Relaxed surfaces of MnHfTi4O12 (Cmmm)

Miller indices refer to the conventional cell with roughly a = 6.5 Å, b = 6.5 Å, c = 9.0 Å. A slab's termination, or an adsorbate's site, needn't be the most stable one. Unless it was free, the lattice is the bulk crystal's, which may come from another functional.

A (100) slab (6 Hf, 6 Mn, 72 O and 24 Ti atoms, net moment 4 μB), relaxed in r2SCAN+U with the first 36 atoms held:
108
Lattice="9.0008 0 0 0 13.086 0 0 0 24.0876" pbc="T T F"
O 0 3.272 10.742
O 0 9.815 10.742
O 2.891 3.272 10.754
O 6.109 3.272 10.754
O 2.891 9.815 10.754
O 6.109 9.815 10.754
Mn 0 0 12.044
Ti 2.935 0 12.044
Ti 6.066 0 12.044
O 4.5 1.221 12.044
O 1.438 1.259 12.044
O 7.563 1.259 12.044
Ti 1.443 3.272 12.044
Hf 4.5 3.272 12.044
Ti 7.558 3.272 12.044
O 1.438 5.284 12.044
O 4.5 5.322 12.044
O 7.563 5.284 12.044
Mn 0 6.543 12.044
Ti 2.935 6.543 12.044
Ti 6.066 6.543 12.044
O 1.438 7.802 12.044
O 4.5 7.764 12.044
O 7.563 7.802 12.044
Ti 1.443 9.815 12.044
Hf 4.5 9.815 12.044
Ti 7.558 9.815 12.044
O 1.438 11.827 12.044
O 7.563 11.827 12.044
O 4.5 11.865 12.044
O 0 3.272 13.345
O 2.891 3.272 13.334
O 6.109 3.272 13.334
O 0 9.815 13.345
O 2.891 9.815 13.334
O 6.109 9.815 13.334
O 2.876 6.617 7.506
O 6.131 6.618 7.508
O 2.867 13.014 7.514
O 6.137 13.011 7.513
O 0.003 0 7.608
O 0.002 6.538 7.573
Ti 1.494 0.015 8.646
Ti 7.512 0.017 8.64
O 1.522 2.057 8.596
O 4.5 2.085 8.611
O 7.481 2.058 8.594
O 1.524 4.483 8.583
O 4.503 4.459 8.631
O 7.482 4.485 8.585
Ti 1.487 6.522 8.621
Ti 7.523 6.527 8.624
Hf 4.503 0.007 8.666
Mn 0.001 3.271 8.68
Hf 4.504 6.537 8.664
O 1.447 8.618 8.678
O 4.503 8.635 8.693
O 7.556 8.62 8.683
O 1.449 11.008 8.695
O 4.5 10.988 8.664
O 7.556 11.008 8.691
Ti 2.938 3.268 8.897
Ti 6.065 3.274 8.898
Mn -0.001 9.814 8.925
Ti 2.942 9.811 8.92
Ti 6.056 9.818 8.92
O 2.949 0.004 10.113
O 6.056 0.002 10.112
O 0 6.538 10.148
O 2.936 6.536 10.109
O 6.066 6.534 10.111
O 0.001 0.006 10.191
O -0.001 6.545 13.94
O 0 13.072 13.904
O 2.934 6.546 13.979
O 6.065 6.544 13.98
O 2.94 13.079 14.013
O 6.059 13.08 14.015
Mn -0.001 3.265 15.162
Ti 2.945 3.266 15.164
Ti 6.054 3.272 15.164
Ti 2.937 9.808 15.187
Ti 6.063 9.814 15.187
O 1.441 2.062 15.384
O 4.497 2.093 15.436
O 7.555 2.063 15.386
O 4.499 4.445 15.388
O 1.444 4.454 15.412
O 7.553 4.457 15.409
Hf 4.497 6.547 15.419
Mn 8.999 9.815 15.413
Hf 4.498 13.075 15.424
Ti 1.478 6.558 15.458
Ti 7.515 6.558 15.458
O 1.523 8.602 15.51
O 4.498 8.625 15.45
O 7.472 8.602 15.507
O 1.518 11.033 15.492
O 4.498 10.997 15.492
O 7.479 11.035 15.493
Ti 1.519 13.062 15.503
Ti 7.476 13.07 15.504
O 8.999 0.001 16.502
O 8.998 6.544 16.508
O 2.878 0.07 16.623
O 6.118 0.069 16.625
O 2.869 6.46 16.576
O 6.126 6.461 16.577

A (100) slab (6 Hf, 6 Mn, 72 O and 24 Ti atoms, net moment 2 μB), relaxed in r2SCAN+U with the first 36 atoms held:
108
Lattice="9.0008 0 0 0 13.086 0 0 0 24.0876" pbc="T T F"
O 0 3.272 9.471
O 2.891 3.272 9.482
O 6.109 3.272 9.482
O 0 9.815 9.471
O 2.891 9.815 9.482
O 6.109 9.815 9.482
Mn 0 0 10.772
Ti 2.935 0 10.772
Ti 6.066 0 10.772
O 4.5 1.221 10.772
O 1.438 1.259 10.772
O 7.563 1.259 10.772
Ti 1.443 3.272 10.772
Hf 4.5 3.272 10.772
Ti 7.558 3.272 10.772
O 1.438 5.284 10.772
O 4.5 5.322 10.772
O 7.563 5.284 10.772
Mn 0 6.543 10.772
Ti 2.935 6.543 10.772
Ti 6.066 6.543 10.772
O 1.438 7.802 10.772
O 4.5 7.764 10.772
O 7.563 7.802 10.772
Ti 1.443 9.815 10.772
Hf 4.5 9.815 10.772
Ti 7.558 9.815 10.772
O 1.438 11.827 10.772
O 7.563 11.827 10.772
O 4.5 11.865 10.772
O 0 3.272 12.074
O 2.891 3.272 12.062
O 6.109 3.272 12.062
O 0 9.815 12.074
O 2.891 9.815 12.062
O 6.109 9.815 12.062
O 2.891 6.608 6.166
O 6.11 6.608 6.167
O 0 0.001 6.339
O -0.001 6.548 6.3
O 2.863 13.002 6.263
O 6.137 13.004 6.262
O 1.527 2.062 7.315
O 7.474 2.062 7.315
O 1.515 4.495 7.321
O 4.5 4.455 7.321
O 7.486 4.494 7.321
Ti 1.534 6.528 7.28
Ti 7.466 6.523 7.28
Ti 1.477 0.017 7.391
Hf 4.5 0.004 7.402
Ti 7.522 0.012 7.392
O 4.5 2.083 7.366
Mn 0 3.272 7.408
Hf 4.5 6.532 7.39
O 1.447 8.602 7.427
O 4.501 8.636 7.371
O 7.556 8.6 7.43
O 1.445 10.993 7.409
O 4.5 10.987 7.431
O 7.554 10.992 7.406
Ti 2.937 3.27 7.629
Ti 6.064 3.267 7.629
Mn 0.001 9.805 7.654
Ti 2.946 9.816 7.652
Ti 6.056 9.808 7.651
O 2.935 6.537 8.787
O 6.065 6.537 8.787
O -0.001 0.003 8.909
O 2.944 0.004 8.853
O 6.057 0.005 8.853
O 0.001 6.528 8.905
O 0 6.546 12.635
O 0.001 13.068 12.641
O 2.944 6.548 12.691
O 6.057 6.548 12.691
O 2.936 13.08 12.758
O 6.065 13.08 12.758
Mn 0 3.265 13.89
Ti 2.945 3.272 13.893
Ti 6.055 3.266 13.893
Ti 2.938 9.815 13.916
Ti 6.063 9.812 13.916
O 1.444 2.058 14.114
O 7.558 2.057 14.112
O 4.5 4.444 14.111
O 7.554 4.449 14.139
O 1.446 4.45 14.137
Hf 4.501 6.548 14.142
Mn 0 9.818 14.136
O 4.501 2.094 14.175
Ti 1.479 6.561 14.152
Ti 7.523 6.558 14.152
O 1.526 8.607 14.23
O 4.501 8.627 14.178
O 7.476 8.607 14.23
O 1.517 11.039 14.225
O 4.501 10.999 14.224
O 7.484 11.039 14.225
Hf 4.501 13.076 14.156
Ti 1.536 13.071 14.265
Ti 7.467 13.068 14.265
O 0.001 0.006 15.245
O 0.001 6.544 15.204
O 2.863 6.46 15.281
O 6.138 6.461 15.281
O 2.892 0.067 15.379
O 6.111 0.067 15.378

A (100) slab (6 Hf, 6 Mn, 72 O and 24 Ti atoms, net moment 2 μB), relaxed in r2SCAN+U with the first 36 atoms held:
108
Lattice="9.0008 0 0 0 13.086 0 0 0 24.0876" pbc="T T F"
O 2.891 6.608 6.187
O 6.11 6.608 6.188
O -0.001 6.548 6.321
O 2.863 13.002 6.284
O 6.137 13.004 6.283
O 0 0.001 6.36
O 1.527 2.062 7.336
O 7.474 2.062 7.336
O 1.515 4.495 7.342
O 4.5 4.455 7.342
O 7.486 4.494 7.342
Ti 1.534 6.528 7.301
Ti 7.466 6.523 7.301
Ti 1.477 0.017 7.412
Hf 4.5 0.004 7.423
Ti 7.522 0.012 7.413
O 4.5 2.083 7.387
Mn 0 3.272 7.429
Hf 4.5 6.532 7.411
O 1.447 8.602 7.448
O 4.501 8.636 7.392
O 1.445 10.993 7.43
O 7.554 10.992 7.427
O 7.556 8.6 7.451
O 4.5 10.987 7.452
Ti 2.937 3.27 7.65
Ti 6.064 3.267 7.65
Mn 0.001 9.805 7.675
Ti 2.946 9.816 7.673
Ti 6.056 9.808 7.672
O 2.935 6.537 8.808
O 6.065 6.537 8.808
O -0.001 0.003 8.93
O 2.944 0.004 8.874
O 6.057 0.005 8.874
O 0.001 6.528 8.926
O 2.898 3.272 9.489
O 6.103 3.271 9.489
O 0 9.819 9.472
O 2.909 9.812 9.487
O 6.093 9.81 9.487
O 0 3.266 9.575
Mn 0 0 10.733
Ti 2.954 -0.001 10.803
Ti 6.047 -0.001 10.803
O 1.442 1.299 10.81
O 4.5 1.252 10.812
O 7.559 1.299 10.811
Ti 1.408 3.271 10.769
Hf 4.501 3.272 10.791
Ti 7.593 3.27 10.768
O 1.436 5.244 10.795
O 7.565 5.244 10.794
O 4.5 5.29 10.761
Ti 2.953 6.544 10.78
Ti 6.049 6.545 10.781
O 1.436 7.838 10.78
O 4.501 7.792 10.762
O 7.565 7.838 10.78
Ti 1.41 9.815 10.834
Hf 4.501 9.814 10.786
Ti 7.591 9.815 10.834
O 1.443 11.788 10.802
O 4.5 11.835 10.816
O 7.558 11.788 10.802
Mn 0 6.544 10.875
O 0 9.808 12.022
O 0 3.273 12.137
O 2.919 3.272 12.111
O 6.082 3.273 12.11
O 2.909 9.81 12.106
O 6.092 9.81 12.106
O 0.001 13.073 12.642
O 2.943 6.548 12.695
O 6.058 6.548 12.694
O 0 6.557 12.696
O 2.942 13.082 12.772
O 6.059 13.082 12.771
Mn 0 3.267 13.938
Ti 2.951 3.27 13.92
Ti 6.051 3.269 13.92
Ti 2.942 9.813 13.945
Ti 6.058 9.813 13.946
O 1.442 2.054 14.15
O 7.56 2.054 14.148
O 4.501 2.091 14.227
O 4.501 4.449 14.159
O 1.447 4.453 14.185
O 7.554 4.453 14.186
Hf 4.501 6.545 14.151
Ti 1.476 6.554 14.193
Ti 7.526 6.553 14.193
O 4.501 8.626 14.207
Mn 0 9.82 14.17
O 1.506 11.044 14.222
O 7.496 11.044 14.222
Hf 4.501 13.08 14.186
O 1.518 8.611 14.253
O 7.483 8.611 14.253
O 4.501 11.001 14.263
Ti 1.532 13.079 14.283
Ti 7.47 13.077 14.282
O 0 6.55 15.249
O 2.872 6.479 15.302
O 6.13 6.479 15.302
O 0 13.081 15.264
O 2.887 0.053 15.398
O 6.115 0.053 15.397

A (100) slab with H added as an adsorbate (1 H, 6 Hf, 6 Mn, 72 O and 24 Ti atoms, net moment 1 μB), relaxed in r2SCAN+U with the first 36 atoms held:
109
Lattice="9.0008 0 0 0 13.086 0 0 0 24.0876" pbc="T T F"
O 2.891 6.608 6.187
O 6.11 6.608 6.188
O -0.001 6.548 6.321
O 2.863 13.002 6.284
O 6.137 13.004 6.283
O 0 0.001 6.36
O 1.527 2.062 7.336
O 7.474 2.062 7.336
O 1.515 4.495 7.342
O 4.5 4.455 7.342
O 7.486 4.494 7.342
Ti 1.534 6.528 7.301
Ti 7.466 6.523 7.301
Ti 1.477 0.017 7.412
Hf 4.5 0.004 7.423
Ti 7.522 0.012 7.413
O 4.5 2.083 7.387
Mn 0 3.272 7.429
Hf 4.5 6.532 7.411
O 1.447 8.602 7.448
O 4.501 8.636 7.392
O 1.445 10.993 7.43
O 7.554 10.992 7.427
O 7.556 8.6 7.451
O 4.5 10.987 7.452
Ti 2.937 3.27 7.65
Ti 6.064 3.267 7.65
Mn 0.001 9.805 7.675
Ti 2.946 9.816 7.673
Ti 6.056 9.808 7.672
O 2.935 6.537 8.808
O 6.065 6.537 8.808
O -0.001 0.003 8.93
O 2.944 0.004 8.874
O 6.057 0.005 8.874
O 0.001 6.528 8.926
O 2.898 3.268 9.49
O 6.102 3.267 9.49
O 0 9.824 9.472
O 2.908 9.812 9.487
O 6.093 9.813 9.487
O 0 3.255 9.579
Ti 2.963 0.001 10.759
Ti 6.051 0.002 10.756
O 1.454 1.294 10.827
O 4.502 1.25 10.803
O 7.547 1.293 10.829
Ti 1.407 3.257 10.773
Hf 4.499 3.279 10.796
Ti 7.592 3.27 10.772
O 1.437 5.242 10.797
O 7.563 5.24 10.796
O 4.501 5.29 10.758
Ti 2.943 6.546 10.779
Ti 6.048 6.547 10.779
O 1.437 7.837 10.784
O 4.501 7.792 10.761
O 7.564 7.839 10.783
Ti 1.412 9.832 10.838
Hf 4.5 9.809 10.788
Ti 7.588 9.82 10.837
O 1.456 11.789 10.815
O 4.502 11.836 10.805
O 7.545 11.79 10.816
Mn 0 13.083 10.789
Mn 0.001 6.544 10.878
O 0 9.81 12.02
O 2.921 3.265 12.116
O 6.078 3.268 12.117
O 9 3.272 12.136
O 2.914 9.812 12.109
O 6.087 9.811 12.109
O 2.945 6.55 12.697
O 6.058 6.55 12.696
O 0 6.557 12.697
O 0.001 13.065 12.767
O 2.964 13.083 12.772
O 6.04 13.081 12.777
Ti 2.947 3.281 13.928
Ti 6.049 3.281 13.928
Mn 8.998 3.261 13.935
Ti 2.941 9.816 13.951
Ti 6.059 9.816 13.95
Mn 0 9.824 14.147
Ti 1.544 13.077 14.068
Ti 7.46 13.073 14.071
O 1.447 2.064 14.176
O 7.554 2.065 14.177
O 1.448 4.459 14.184
O 4.5 4.455 14.167
O 7.555 4.458 14.186
Ti 1.475 6.555 14.193
Hf 4.5 6.553 14.15
Ti 7.527 6.557 14.192
O 4.502 8.63 14.216
O 1.514 11.04 14.227
O 7.489 11.041 14.229
Hf 4.504 0.004 14.271
O 4.501 2.097 14.253
O 1.516 8.611 14.25
O 7.485 8.611 14.25
O 4.501 11.008 14.285
O 2.819 0.058 15.342
O 6.185 0.059 15.345
O 2.873 6.484 15.305
O 6.13 6.482 15.304
O 0 6.553 15.251
O 0.004 13.076 15.332
H 0.02 0.157 16.276

A (100) slab with H added as an adsorbate (1 H, 6 Hf, 6 Mn, 72 O and 24 Ti atoms, net moment 1 μB), relaxed in r2SCAN+U with the first 36 atoms held:
109
Lattice="9.0008 0 0 0 13.086 0 0 0 24.0876" pbc="T T F"
O 2.891 6.608 6.187
O 6.11 6.608 6.188
O -0.001 6.548 6.321
O 2.863 13.002 6.284
O 6.137 13.004 6.283
O 0 0.001 6.36
O 1.527 2.062 7.336
O 7.474 2.062 7.336
O 1.515 4.495 7.342
O 4.5 4.455 7.342
O 7.486 4.494 7.342
Ti 1.534 6.528 7.301
Ti 7.466 6.523 7.301
Ti 1.477 0.017 7.412
Hf 4.5 0.004 7.423
Ti 7.522 0.012 7.413
O 4.5 2.083 7.387
Mn 0 3.272 7.429
Hf 4.5 6.532 7.411
O 1.447 8.602 7.448
O 4.501 8.636 7.392
O 1.445 10.993 7.43
O 7.554 10.992 7.427
O 7.556 8.6 7.451
O 4.5 10.987 7.452
Ti 2.937 3.27 7.65
Ti 6.064 3.267 7.65
Mn 0.001 9.805 7.675
Ti 2.946 9.816 7.673
Ti 6.056 9.808 7.672
O 2.935 6.537 8.808
O 6.065 6.537 8.808
O -0.001 0.003 8.93
O 2.944 0.004 8.874
O 6.057 0.005 8.874
O 0.001 6.528 8.926
O 0.001 3.28 9.536
O 2.909 3.284 9.475
O 6.091 3.282 9.475
O 0 9.806 9.469
O 2.91 9.802 9.486
O 6.091 9.801 9.486
Mn 0 -0.001 10.732
Ti 2.94 6.538 10.731
Ti 6.06 6.543 10.731
Ti 2.961 0.006 10.803
Ti 6.04 0.012 10.804
O 4.501 1.25 10.818
O 1.441 1.283 10.805
O 7.56 1.282 10.805
Ti 1.37 3.25 10.793
Hf 4.5 3.28 10.782
Ti 7.631 3.256 10.792
O 1.449 5.278 10.806
O 4.5 5.308 10.776
O 7.553 5.277 10.804
O 1.448 7.831 10.797
O 4.501 7.789 10.777
O 7.553 7.831 10.796
Ti 1.412 9.839 10.833
Hf 4.501 9.813 10.791
Ti 7.589 9.844 10.833
O 1.442 11.779 10.799
O 4.5 11.832 10.815
O 7.559 11.78 10.799
Mn 0 6.551 10.89
O 0 3.279 12.043
O 0 9.805 12.017
O 2.918 3.28 12.106
O 6.083 3.281 12.106
O 2.907 9.807 12.103
O 6.094 9.808 12.103
O -0.001 13.077 12.648
O -0.001 6.554 12.746
O 2.947 6.546 12.756
O 6.055 6.546 12.756
O 2.933 13.079 12.772
O 6.067 13.079 12.773
Ti 2.945 3.268 13.924
Ti 6.056 3.266 13.923
Ti 2.94 9.818 13.944
Ti 6.061 9.821 13.943
Mn 0 3.278 14.143
Ti 1.572 6.535 14.106
Ti 7.431 6.534 14.107
Hf 4.501 0.002 14.182
O 1.5 2.05 14.223
O 7.502 2.049 14.221
O 4.501 2.086 14.227
O 1.511 4.495 14.242
O 4.5 4.463 14.227
O 7.489 4.494 14.243
Hf 4.501 6.541 14.22
O 1.513 8.592 14.233
O 4.501 8.624 14.228
O 7.487 8.593 14.234
Mn 0 9.807 14.151
O 1.503 11.031 14.225
O 4.501 10.996 14.228
O 7.499 11.032 14.224
Ti 1.54 0.009 14.298
Ti 7.461 0.009 14.301
O 2.846 6.544 15.345
O 6.157 6.543 15.345
O 0.002 6.556 15.327
O -0.001 13.08 15.273
O 2.899 13.083 15.409
O 6.101 13.082 15.411
H 0 6.412 16.274

A (100) slab with H added as an adsorbate (1 H, 6 Hf, 6 Mn, 72 O and 24 Ti atoms, net moment 1 μB), relaxed in r2SCAN+U with the first 36 atoms held:
109
Lattice="9.0008 0 0 0 13.086 0 0 0 24.0876" pbc="T T F"
O 2.891 6.608 6.187
O 6.11 6.608 6.188
O -0.001 6.548 6.321
O 2.863 13.002 6.284
O 6.137 13.004 6.283
O 0 0.001 6.36
O 1.527 2.062 7.336
O 7.474 2.062 7.336
O 1.515 4.495 7.342
O 4.5 4.455 7.342
O 7.486 4.494 7.342
Ti 1.534 6.528 7.301
Ti 7.466 6.523 7.301
Ti 1.477 0.017 7.412
Hf 4.5 0.004 7.423
Ti 7.522 0.012 7.413
O 4.5 2.083 7.387
Mn 0 3.272 7.429
Hf 4.5 6.532 7.411
O 1.447 8.602 7.448
O 4.501 8.636 7.392
O 1.445 10.993 7.43
O 7.554 10.992 7.427
O 7.556 8.6 7.451
O 4.5 10.987 7.452
Ti 2.937 3.27 7.65
Ti 6.064 3.267 7.65
Mn 0.001 9.805 7.675
Ti 2.946 9.816 7.673
Ti 6.056 9.808 7.672
O 2.935 6.537 8.808
O 6.065 6.537 8.808
O -0.001 0.003 8.93
O 2.944 0.004 8.874
O 6.057 0.005 8.874
O 0.001 6.528 8.926
O 2.903 3.287 9.494
O 6.098 3.285 9.493
O 0 9.835 9.473
O 2.907 9.824 9.489
O 6.094 9.823 9.489
O 0 3.288 9.582
Mn 8.999 0 10.708
Ti 2.956 0.029 10.809
Ti 6.055 0.012 10.807
O 1.445 1.314 10.787
O 4.501 1.266 10.813
O 7.559 1.312 10.786
Ti 1.414 3.292 10.768
Hf 4.501 3.29 10.807
Ti 7.587 3.288 10.767
O 1.434 5.252 10.813
O 4.502 5.304 10.774
O 7.564 5.251 10.811
Ti 2.946 6.574 10.783
Ti 6.04 6.556 10.784
O 1.435 7.848 10.773
O 4.499 7.808 10.755
O 7.565 7.851 10.773
Hf 4.501 9.836 10.784
Ti 7.592 9.821 10.836
Ti 1.41 9.854 10.837
O 1.436 11.802 10.819
O 7.565 11.804 10.819
O 4.503 11.851 10.83
Mn 0 6.56 10.875
O 0 9.817 12.026
O 2.913 3.273 12.121
O 6.088 3.273 12.121
O 2.91 9.823 12.107
O 6.091 9.824 12.107
O 9 3.217 12.165
H 0.014 1.16 12.649
O 0.002 0.19 12.71
O 0 6.586 12.694
O 2.946 6.577 12.696
O 6.055 6.58 12.694
O 2.929 0.026 12.78
O 6.073 0.029 12.783
Ti 2.948 3.279 13.935
Ti 6.051 3.293 13.935
Ti 2.946 9.827 13.947
Ti 6.057 9.841 13.947
Mn 9 3.329 13.977
Hf 4.501 0.019 14.182
O 1.446 2.101 14.221
O 4.498 2.115 14.233
O 7.555 2.105 14.226
O 1.449 4.501 14.176
O 4.502 4.473 14.173
O 7.552 4.502 14.173
Ti 1.475 6.582 14.192
Hf 4.501 6.564 14.157
Ti 7.527 6.594 14.191
O 4.5 8.651 14.215
Mn 0.001 9.848 14.174
O 1.509 11.065 14.233
O 7.494 11.068 14.233
Ti 7.474 0.006 14.321
O 1.516 8.637 14.253
O 7.484 8.639 14.253
O 4.501 11.027 14.255
Ti 1.525 13.081 14.323
O 0 6.583 15.249
O 2.87 6.512 15.305
O 6.132 6.511 15.303
O 0 13.083 15.315
O 2.899 0.074 15.413
O 6.102 0.075 15.413

A (100) slab with H added as an adsorbate (1 H, 6 Hf, 6 Mn, 72 O and 24 Ti atoms, net moment 1 μB), relaxed in r2SCAN+U with the first 36 atoms held:
109
Lattice="9.0008 0 0 0 13.086 0 0 0 24.0876" pbc="T T F"
O 2.891 6.608 6.187
O 6.11 6.608 6.188
O -0.001 6.548 6.321
O 2.863 13.002 6.284
O 6.137 13.004 6.283
O 0 0.001 6.36
O 1.527 2.062 7.336
O 7.474 2.062 7.336
O 1.515 4.495 7.342
O 4.5 4.455 7.342
O 7.486 4.494 7.342
Ti 1.534 6.528 7.301
Ti 7.466 6.523 7.301
Ti 1.477 0.017 7.412
Hf 4.5 0.004 7.423
Ti 7.522 0.012 7.413
O 4.5 2.083 7.387
Mn 0 3.272 7.429
Hf 4.5 6.532 7.411
O 1.447 8.602 7.448
O 4.501 8.636 7.392
O 1.445 10.993 7.43
O 7.554 10.992 7.427
O 7.556 8.6 7.451
O 4.5 10.987 7.452
Ti 2.937 3.27 7.65
Ti 6.064 3.267 7.65
Mn 0.001 9.805 7.675
Ti 2.946 9.816 7.673
Ti 6.056 9.808 7.672
O 2.935 6.537 8.808
O 6.065 6.537 8.808
O -0.001 0.003 8.93
O 2.944 0.004 8.874
O 6.057 0.005 8.874
O 0.001 6.528 8.926
O 2.908 3.271 9.474
O 6.093 3.267 9.475
O 9 3.268 9.535
O 0 9.821 9.47
O 2.91 9.811 9.485
O 6.092 9.812 9.485
Ti 2.993 0.008 10.776
O 4.501 1.244 10.818
O 1.45 1.278 10.806
O 7.557 1.272 10.808
Ti 1.369 3.219 10.791
Hf 4.502 3.275 10.778
Ti 7.631 3.302 10.795
O 1.436 5.267 10.794
O 4.5 5.296 10.769
O 7.559 5.261 10.794
Ti 2.918 6.544 10.789
Ti 6.02 6.533 10.791
O 1.437 7.834 10.786
O 4.499 7.794 10.765
O 7.562 7.843 10.786
Hf 4.502 9.811 10.791
Ti 7.589 9.768 10.839
Ti 1.412 9.871 10.835
O 1.45 11.782 10.803
O 4.502 11.834 10.82
O 7.555 11.79 10.803
Ti 6.089 13.083 10.783
Mn 8.994 13.078 10.78
Mn 0.008 6.546 10.873
O 0 3.267 12.043
O 0 9.812 12.019
O 2.915 3.277 12.102
O 6.084 3.265 12.107
O 2.905 9.807 12.099
O 6.096 9.812 12.104
O 0 6.548 12.697
O 2.942 6.542 12.712
O 6.055 6.544 12.705
O 0.001 13.069 12.726
O 2.93 13.077 12.779
O 6.07 13.078 12.784
Ti 2.944 3.261 13.919
Ti 6.051 3.263 13.927
Ti 2.935 9.81 13.941
Ti 6.059 9.801 13.95
Ti 1.34 0.004 14.027
Hf 4.521 13.075 14.142
O 1.498 2.03 14.213
O 4.486 2.067 14.227
Mn 8.993 3.263 14.155
O 4.498 4.445 14.205
O 1.499 4.476 14.236
O 7.493 4.48 14.224
Ti 1.488 6.531 14.223
Hf 4.498 6.532 14.17
Ti 7.51 6.531 14.216
O 4.497 8.62 14.203
O 7.489 8.595 14.231
Mn 8.998 9.815 14.166
O 1.508 11.042 14.216
O 4.49 10.995 14.24
O 7.487 2.046 14.262
O 1.512 8.602 14.252
O 7.481 11.025 14.27
Ti 7.48 13.082 14.279
O 2.88 6.53 15.337
O 6.12 6.532 15.331
O 8.998 6.537 15.265
O 0.031 13.078 15.278
O 2.881 13.084 15.427
O 6.092 13.08 15.39
H 2.661 0.008 16.358

A (100) slab with H added as an adsorbate (1 H, 6 Hf, 6 Mn, 72 O and 24 Ti atoms, net moment 1 μB), relaxed in r2SCAN+U with the first 36 atoms held:
109
Lattice="9.0008 0 0 0 13.086 0 0 0 24.0876" pbc="T T F"
O 2.891 6.608 6.187
O 6.11 6.608 6.188
O -0.001 6.548 6.321
O 2.863 13.002 6.284
O 6.137 13.004 6.283
O 0 0.001 6.36
O 1.527 2.062 7.336
O 7.474 2.062 7.336
O 1.515 4.495 7.342
O 4.5 4.455 7.342
O 7.486 4.494 7.342
Ti 1.534 6.528 7.301
Ti 7.466 6.523 7.301
Ti 1.477 0.017 7.412
Hf 4.5 0.004 7.423
Ti 7.522 0.012 7.413
O 4.5 2.083 7.387
Mn 0 3.272 7.429
Hf 4.5 6.532 7.411
O 1.447 8.602 7.448
O 4.501 8.636 7.392
O 1.445 10.993 7.43
O 7.554 10.992 7.427
O 7.556 8.6 7.451
O 4.5 10.987 7.452
Ti 2.937 3.27 7.65
Ti 6.064 3.267 7.65
Mn 0.001 9.805 7.675
Ti 2.946 9.816 7.673
Ti 6.056 9.808 7.672
O 2.935 6.537 8.808
O 6.065 6.537 8.808
O -0.001 0.003 8.93
O 2.944 0.004 8.874
O 6.057 0.005 8.874
O 0.001 6.528 8.926
O 2.897 3.286 9.488
O 6.1 3.282 9.49
O 2.907 9.799 9.487
O 6.092 9.794 9.489
O 8.999 9.805 9.473
O 8.995 3.282 9.576
Ti 2.968 6.549 10.75
Ti 6.113 6.54 10.747
Ti 2.924 0.007 10.797
O 1.438 1.31 10.81
O 4.494 1.263 10.793
O 7.557 1.309 10.811
Ti 7.587 3.173 10.773
Ti 1.401 3.27 10.766
Hf 4.498 3.286 10.792
O 1.444 5.256 10.797
O 4.5 5.3 10.779
O 7.562 5.272 10.795
Mn 0.001 6.547 10.838
O 1.448 7.826 10.783
O 4.495 7.784 10.785
O 7.564 7.817 10.779
Ti 1.404 9.832 10.833
Hf 4.498 9.801 10.786
Ti 7.586 9.903 10.835
O 1.439 11.779 10.8
O 4.494 11.825 10.792
O 7.555 11.776 10.799
Mn 0.002 13.085 10.793
Ti 5.976 13.079 10.798
O 8.999 9.796 12.023
O 2.915 3.28 12.108
O 6.081 3.294 12.113
O 8.996 3.292 12.136
O 2.907 9.806 12.105
O 6.088 9.798 12.109
O 9 6.563 12.712
O 0.001 13.074 12.71
O 2.949 13.078 12.715
O 6.055 13.078 12.706
O 2.93 6.54 12.751
O 6.072 6.553 12.753
Ti 2.943 3.271 13.916
Ti 6.048 3.266 13.925
Mn 8.995 3.285 13.938
Ti 2.938 9.819 13.942
Ti 1.347 6.557 14.037
Ti 6.057 9.822 13.95
Hf 4.525 6.549 14.09
O 1.437 2.098 14.189
O 4.499 2.102 14.179
O 7.553 2.092 14.169
O 1.448 4.497 14.155
O 4.485 4.465 14.211
O 7.542 4.484 14.201
Ti 7.478 6.552 14.246
O 1.51 8.573 14.228
Mn 8.995 9.801 14.165
O 4.497 10.993 14.23
O 7.482 11.014 14.242
Ti 1.451 13.075 14.176
Hf 4.494 13.084 14.181
Ti 7.543 13.077 14.172
O 4.486 8.613 14.251
O 7.478 8.588 14.269
O 1.511 11.008 14.258
O 2.858 0.067 15.307
O 6.139 0.068 15.301
O 0.032 6.55 15.257
O 8.997 13.077 15.262
O 2.876 6.484 15.396
O 6.097 6.491 15.352
H 2.68 6.617 16.324
